Relaxed crystal structures

CoZn3 (I4/mmm), relaxed in r2SCAN:
{"group": "I4/mmm", "cell": {"a": 3.574, "c": 7.79}, "sites": [["Co", "2a", 0, 0, 0], ["Zn", "2b", 0, 0, 0.5], ["Zn", "4d", 0, 0.5, 0.25]]}
